Relaxed crystal structures

Pd4Sb (I4/m), relaxed in r2SCAN:
{"group": "I4/m", "cell": {"a": 6.165, "c": 4.192}, "sites": [["Pd", "8h", 0.1972, 0.394, 0], ["Sb", "2a", 0, 0, 0]]}

Pd4Pb (I4/m), relaxed in r2SCAN:
{"group": "I4/m", "cell": {"a": 6.318, "c": 4.107}, "sites": [["Pd", "8h", 0.1967, 0.4027, 0], ["Pb", "2a", 0, 0, 0]]}

Pd4Sn (R-3m), relaxed in r2SCAN:
{"group": "R-3m", "cell": {"a": 5.631, "c": 34.546}, "sites": [["Pd", "3a", 0, 0, 0], ["Pd", "9e", 0.5, 0, 0], ["Pd", "18h", 0.4996, 0.5004, 0.2001], ["Pd", "18h", 0.5, 0.5, 0.4], ["Sn", "6c", 0, 0, 0.2002], ["Sn", "6c", 0, 0, 0.3984]]}

Pd4Pb (R-3m), relaxed in r2SCAN:
{"group": "R-3m", "cell": {"a": 5.711, "c": 35.006}, "sites": [["Pd", "3a", 0, 0, 0], ["Pd", "9e", 0.5, 0, 0], ["Pd", "18h", 0.4998, 0.5002, 0.2003], ["Pd", "18h", 0.5013, 0.4987, 0.399], ["Pb", "6c", 0, 0, 0.2007], ["Pb", "6c", 0, 0, 0.3985]]}

Pd4Sb (R-3m), relaxed in r2SCAN:
{"group": "R-3m", "cell": {"a": 5.644, "c": 34.691}, "sites": [["Pd", "3a", 0, 0, 0], ["Pd", "9e", 0.5, 0, 0], ["Pd", "18h", 0.5, 0.5, 0.1998], ["Pd", "18h", 0.5012, 0.4988, 0.3997], ["Sb", "6c", 0, 0, 0.203], ["Sb", "6c", 0, 0, 0.3973]]}

Pd4Sb (C2/m), relaxed in r2SCAN:
{"group": "C2/m", "cell": {"a": 9.706, "b": 5.677, "c": 12.116, "beta": 105.99}, "sites": [["Pd", "4i", 0.6778, 0, 0.1183], ["Pd", "8j", 0.922, 0.2451, 0.0864], ["Pd", "4i", 0.0956, 0, 0.296], ["Pd", "8j", 0.3535, 0.2493, 0.3026], ["Pd", "2c", 0, 0, 0.5], ["Pd", "2d", 0, 0.5, 0.5], ["Pd", "4f", 0.25, 0.25, 0.5], ["Sb", "4i", 0.1951, 0, 0.1133], ["Sb", "4i", 0.6011, 0, 0.3131]]}

Pd4Bi (R-3m), relaxed in r2SCAN:
{"group": "R-3m", "cell": {"a": 5.734, "c": 35.24}, "sites": [["Pd", "3a", 0, 0, 0], ["Pd", "9e", 0.5, 0, 0], ["Pd", "18h", 0.5005, 0.4995, 0.1999], ["Pd", "18h", 0.5031, 0.4969, 0.3984], ["Bi", "6c", 0, 0, 0.2036], ["Bi", "6c", 0, 0, 0.398]]}

Pd4Sb (P-1), relaxed in r2SCAN:
{"group": "P-1", "cell": {"a": 4.827, "b": 4.904, "c": 7.47, "alpha": 80.68, "beta": 74.04, "gamma": 72.23}, "sites": [["Pd", "2i", 0.0303, 0.2566, 0.3887], ["Pd", "2i", 0.2107, 0.2095, 0.9941], ["Pd", "2i", 0.4001, 0.6936, 0.8186], ["Pd", "2i", 0.4476, 0.236, 0.5969], ["Sb", "2i", 0.1391, 0.7591, 0.2299]]}
